Relaxed crystal structures

ScNbO3 (P-3m1), relaxed in r2SCAN:
{"group": "P-3m1", "cell": {"a": 3.576, "c": 9.733}, "sites": [["Sc", "2d", "1/3", "2/3", 0.1353], ["Nb", "2d", "1/3", "2/3", 0.5864], ["O", "1a", 0, 0, 0], ["O", "1b", 0, 0, 0.5], ["O", "2d", "1/3", "2/3", 0.3522], ["O", "2d", "1/3", "2/3", 0.8127]]}

ScNbO3 (Pca21), relaxed in r2SCAN:
{"group": "Pca2_1", "cell": {"a": 5.822, "b": 7.978, "c": 5.099}, "sites": [["Sc", "4a", 0.0694, 0.1323, 0], ["Nb", "4a", 0.1256, 0.5001, 0.6518], ["O", "4a", 0.1482, 0.024, 0.6622], ["O", "4a", 0.1295, 0.3332, 0.31], ["O", "4a", 0.6202, 0.3393, 0.3245]]}

ScNbO3 (R-3), relaxed in r2SCAN:
{"group": "R-3", "cell": {"a": 13.237, "c": 7.375}, "sites": [["Sc", "18f", 0.273, 0.1068, 0.4812], ["Nb", "18f", 0.1154, 0.9892, 0.1586], ["O", "18f", 0.1437, 0.1255, 0.3341], ["O", "18f", 0.1085, 0.8598, 0.0038], ["O", "18f", 0.2244, 0.9559, 0.3328]]}

ScNbO3 (Pbca), relaxed in r2SCAN:
{"group": "Pbca", "cell": {"a": 16.357, "b": 5.836, "c": 5.085}, "sites": [["Sc", "8c", 0.0709, 0.0763, 0.1623], ["Nb", "8c", 0.2502, 0.1254, 0.8161], ["O", "8c", 0.021, 0.3619, 0.309], ["O", "8c", 0.1688, 0.1301, 0.4751], ["O", "8c", 0.1715, 0.6204, 0.4888]]}

ScNbO3 (Cmc21), relaxed in r2SCAN:
{"group": "Cmc2_1", "cell": {"a": 15.948, "b": 5.826, "c": 5.099}, "sites": [["Sc", "8b", 0.1838, 0.8202, 0], ["Nb", "4a", 0, 0.8738, 0.6473], ["Nb", "4a", 0, 0.3771, 0.6572], ["O", "8b", 0.2379, 0.8973, 0.6614], ["O", "8b", 0.0834, 0.8804, 0.3083], ["O", "8b", 0.0803, 0.3702, 0.328]]}

ScNbO3 (P-1), relaxed in r2SCAN:
{"group": "P-1", "cell": {"a": 8.858, "b": 5.099, "c": 15.814, "alpha": 89.58, "beta": 90.14, "gamma": 90.13}, "sites": [["Sc", "1b", 0, 0, 0.5], ["Sc", "1h", 0.5, 0.5, 0.5], ["Sc", "2i", 0.3357, 0.0161, 0.9829], ["Sc", "2i", 0.8368, 0.4897, 0.9867], ["Sc", "2i", 0.9705, 0.0049, 0.1372], ["Sc", "2i", 0.533, 0.4961, 0.14], ["Sc", "2i", 0.3244, 0.0038, 0.1625], ["O", "2i", -0.0086, 0.3236, 0.0694], ["O", "2i", 0.3445, 0.317, 0.0845], ["O", "2i", 0.6736, 0.3295, 0.0687], ["O", "2i", 0.172, 0.8573, 0.0848], ["O", "2i", 0.4858, 0.8428, 0.085], ["O", "2i", 0.8236, 0.8023, 0.0751], ["O", "2i", -0.0004, 0.685, 0.2507], ["O", "2i", 0.3382, 0.6754, 0.249], ["O", "2i", 0.6581, 0.6633, 0.2495], ["O", "2i", 0.1634, 0.1626, 0.2475], ["O", "2i", 0.4947, 0.1832, 0.2461], ["O", "2i", 0.8383, 0.1628, 0.2485], ["Nb", "2i", -0.0012, 0.3411, 0.3288], ["Nb", "2i", 0.33, 0.3391, 0.3318], ["Nb", "2i", 0.6692, 0.3328, 0.3295], ["Nb", "2i", 0.1658, 0.8339, 0.3325], ["Nb", "2i", 0.5007, 0.8405, 0.3322], ["Nb", "2i", 0.831, 0.8326, 0.3296], ["O", "2i", -0.0021, 0.6798, 0.4128], ["O", "2i", 0.34, 0.6637, 0.4141], ["O", "2i", 0.6606, 0.659, 0.4123], ["O", "2i", 0.1585, 0.1642, 0.4128], ["O", "2i", 0.5002, 0.1827, 0.4125], ["O", "2i", 0.8401, 0.1605, 0.4112]]}

ScNbO3 (Pmmn), relaxed in r2SCAN:
{"group": "Pmmn", "origin": 2, "cell": {"a": 5.618, "b": 15.881, "c": 5.107}, "sites": [["Sc", "4e", 0.25, 0.0547, 0.0118], ["Sc", "4e", 0.25, 0.5636, 0.5102], ["Nb", "2a", 0.25, 0.25, 0.1451], ["Nb", "2b", 0.25, 0.75, 0.8695], ["Nb", "4f", 0.0002, 0.25, 0.6367], ["O", "4e", 0.25, 0.1692, 0.8157], ["O", "4e", 0.25, 0.6668, 0.2104], ["O", "8g", 0.0029, 0.006, 0.7483], ["O", "8g", 0.0051, 0.666, 0.694]]}

ScNbO3 (Cmc21), relaxed in r2SCAN:
{"group": "Cmc2_1", "cell": {"a": 15.913, "b": 5.643, "c": 5.104}, "sites": [["Sc", "8b", 0.1905, 0.7528, 0], ["Nb", "4a", 0, 0.8767, 0.5872], ["Nb", "4a", 0, 0.3788, 0.5959], ["O", "8b", 0.2504, 0.9802, 0.7479], ["O", "8b", 0.0833, 0.8703, 0.2478], ["O", "8b", 0.0822, 0.3675, 0.2687]]}

ScNbO3 (P1), relaxed in r2SCAN:
{"group": "P1", "cell": {"a": 8.618, "b": 10.57, "c": 8.024, "alpha": 86.72, "beta": 83.77, "gamma": 73}, "sites": [["Sc", "1a", 0.99, 0, 0.12], ["Sc", "1a", 0.32, 0.1666, 0.1013], ["Sc", "1a", 0.6651, 0.3379, 0.1149], ["Sc", "1a", 1.0002, 0.494, 0.0764], ["Sc", "1a", 0.3342, 0.6649, 0.1124], ["Sc", "1a", 0.6583, 0.8298, 0.0739], ["Sc", "1a", 0.0102, 0.2467, 0.8594], ["Sc", "1a", 0.3556, 0.4188, 0.8707], ["Sc", "1a", 0.6858, 0.5841, 0.8571], ["Sc", "1a", 0.0208, 0.7565, 0.8954], ["Sc", "1a", 0.3422, 0.92, 0.8624], ["Sc", "1a", 0.6773, 0.0922, 0.8947], ["O", "1a", 0.1682, 0.0865, -0.0195], ["O", "1a", 0.5022, 0.2512, 0.0029], ["O", "1a", 0.8405, 0.4167, -0.0263], ["O", "1a", 0.1763, 0.5859, -0.0071], ["O", "1a", 0.5049, 0.7469, -0.0276], ["O", "1a", 0.8372, 0.919, -0.0088], ["O", "1a", 0.8363, 0.1682, 0.002], ["O", "1a", 0.1745, 0.3342, -0.03], ["O", "1a", 0.5078, 0.4984, -0.0064], ["O", "1a", 0.8415, 0.667, -0.0218], ["O", "1a", 0.1721, 0.8384, 0.003], ["O", "1a", 0.5015, -0.0001, -0.0212], ["O", "1a", 0.0973, 0.0456, 0.3234], ["O", "1a", 0.4295, 0.0524, 0.3189], ["O", "1a", 0.7745, 0.0448, 0.3257], ["O", "1a", 0.189, 0.2914, 0.3158], ["O", "1a", 0.523, 0.2986, 0.3309], ["O", "1a", 0.8398, 0.298, 0.3237], ["O", "1a", 0.2707, 0.5514, 0.3266], ["O", "1a", 0.5967, 0.5411, 0.3264], ["O", "1a", 0.938, 0.5449, 0.3183], ["O", "1a", 0.3484, 0.7889, 0.322], ["O", "1a", 0.6845, 0.7983, 0.3186], ["O", "1a", 1.0164, 0.8022, 0.3266], ["O", "1a", 0.0708, 0.044, 0.6523], ["O", "1a", 0.4016, 0.0347, 0.6468], ["O", "1a", 0.7337, 0.0405, 0.6524], ["O", "1a", 0.1501, 0.289, 0.6429], ["O", "1a", 0.4798, 0.2934, 0.6584], ["O", "1a", 0.8301, 0.2878, 0.6564], ["O", "1a", 0.2398, 0.5335, 0.6547], ["O", "1a", 0.5757, 0.5428, 0.6539], ["O", "1a", 0.8955, 0.5408, 0.6441], ["O", "1a", 0.3212, 0.7969, 0.6549], ["O", "1a", 0.6539, 0.7846, 0.642], ["O", "1a", 0.9875, 0.7882, 0.6517], ["Nb", "1a", 0.2226, 0.1257, 0.4856], ["Nb", "1a", 0.5561, 0.1269, 0.4876], ["Nb", "1a", 0.8897, 0.1277, 0.4907], ["Nb", "1a", 0.3073, 0.3768, 0.4836], ["Nb", "1a", 0.6407, 0.377, 0.4984], ["Nb", "1a", 0.973, 0.376, 0.4802], ["Nb", "1a", 0.3911, 0.6264, 0.4955], ["Nb", "1a", 0.7239, 0.6263, 0.476], ["Nb", "1a", 0.0575, 0.6266, 0.4874], ["Nb", "1a", 0.4733, 0.8763, 0.4794], ["Nb", "1a", 0.807, 0.8762, 0.4887], ["Nb", "1a", 0.1404, 0.8774, 0.49]]}

ScNbO3 (P1), relaxed in r2SCAN:
{"group": "P1", "cell": {"a": 8.605, "b": 10.563, "c": 8.322, "alpha": 106.66, "beta": 94.33, "gamma": 73.15}, "sites": [["Sc", "1a", 0, 0.032, 0.13], ["Sc", "1a", 0.3253, 0.1961, 0.1138], ["Sc", "1a", 0.6741, 0.3635, 0.1178], ["Sc", "1a", 0.0037, 0.5162, 0.0964], ["Sc", "1a", 0.3401, 0.6974, 0.1193], ["Sc", "1a", 0.6612, 0.8507, 0.0917], ["Sc", "1a", -0.0017, 0.2133, 0.8665], ["Sc", "1a", 0.3407, 0.3911, 0.8821], ["Sc", "1a", 0.6725, 0.5511, 0.8717], ["Sc", "1a", 0.0071, 0.7314, 0.9052], ["Sc", "1a", 0.3292, 0.891, 0.8736], ["Sc", "1a", 0.6664, 0.0649, 0.9057], ["O", "1a", 0.1654, 0.0841, -0.0103], ["O", "1a", 0.5, 0.2521, 0.009], ["O", "1a", 0.8371, 0.4119, -0.0167], ["O", "1a", 0.1715, 0.5866, 0.0051], ["O", "1a", 0.5005, 0.7421, -0.018], ["O", "1a", 0.8333, 0.9181, 0.0037], ["O", "1a", 0.8354, 0.1686, 0.0071], ["O", "1a", 0.1695, 0.3305, -0.0154], ["O", "1a", 0.5048, 0.4988, 0.0039], ["O", "1a", 0.8366, 0.6647, -0.0036], ["O", "1a", 0.1692, 0.8408, 0.0095], ["O", "1a", 0.4971, -0.0022, -0.0035], ["O", "1a", 0.1238, 0.1398, 0.3296], ["O", "1a", 0.4544, 0.1459, 0.3339], ["O", "1a", 0.7987, 0.1386, 0.3307], ["O", "1a", 0.2141, 0.3864, 0.3312], ["O", "1a", 0.546, 0.3933, 0.3359], ["O", "1a", 0.8699, 0.3926, 0.329], ["O", "1a", 0.2954, 0.6444, 0.3351], ["O", "1a", 0.627, 0.6415, 0.3345], ["O", "1a", 0.9623, 0.6388, 0.3364], ["O", "1a", 0.3765, 0.8835, 0.3291], ["O", "1a", 0.707, 0.8922, 0.3379], ["O", "1a", 0.0405, 0.8966, 0.3304], ["O", "1a", 0.1194, 0.2128, 0.656], ["O", "1a", 0.4528, 0.2214, 0.664], ["O", "1a", 0.7977, 0.2144, 0.663], ["O", "1a", 0.213, 0.4615, 0.6636], ["O", "1a", 0.544, 0.4668, 0.6618], ["O", "1a", 0.8671, 0.4666, 0.6609], ["O", "1a", 0.2903, 0.7222, 0.6642], ["O", "1a", 0.6262, 0.7135, 0.6609], ["O", "1a", 0.9601, 0.7139, 0.6602], ["O", "1a", 0.3707, 0.9622, 0.6616], ["O", "1a", 0.7044, 0.9669, 0.6599], ["O", "1a", 0.0403, 0.9717, 0.6615], ["Nb", "1a", 0.2615, 0.262, 0.498], ["Nb", "1a", 0.5991, 0.2617, 0.4976], ["Nb", "1a", 0.9271, 0.2634, 0.4946], ["Nb", "1a", 0.3479, 0.5132, 0.4985], ["Nb", "1a", 0.6802, 0.5146, 0.4962], ["Nb", "1a", 0.0148, 0.5091, 0.4986], ["Nb", "1a", 0.4333, 0.7611, 0.4984], ["Nb", "1a", 0.7631, 0.7606, 0.4988], ["Nb", "1a", 0.0971, 0.7656, 0.4971], ["Nb", "1a", 0.5088, 0.0135, 0.4979], ["Nb", "1a", 0.848, 0.0133, 0.4974], ["Nb", "1a", 0.1801, 0.0096, 0.4941]]}

ScNbO3 (Pca21), relaxed in r2SCAN:
{"group": "Pca2_1", "cell": {"a": 5.644, "b": 7.946, "c": 5.105}, "sites": [["Sc", "4a", 0.0017, 0.1191, 0], ["Nb", "4a", 0.1274, 0.5046, 0.085], ["O", "4a", 0.1161, 0.667, 0.742], ["O", "4a", 0.1214, 0.336, 0.7623], ["O", "4a", 0.2303, -0.0006, 0.2496]]}

ScNbO3 (Pca21), relaxed in r2SCAN+rVV10:
{"group": "Pca2_1", "cell": {"a": 5.632, "b": 7.919, "c": 5.094}, "sites": [["Sc", "4a", 0.0016, 0.1191, 0], ["Nb", "4a", 0.1274, 0.5046, 0.0859], ["O", "4a", 0.1162, 0.6676, 0.7436], ["O", "4a", 0.1217, 0.3355, 0.7628], ["O", "4a", 0.2309, -0.0005, 0.2494]]}
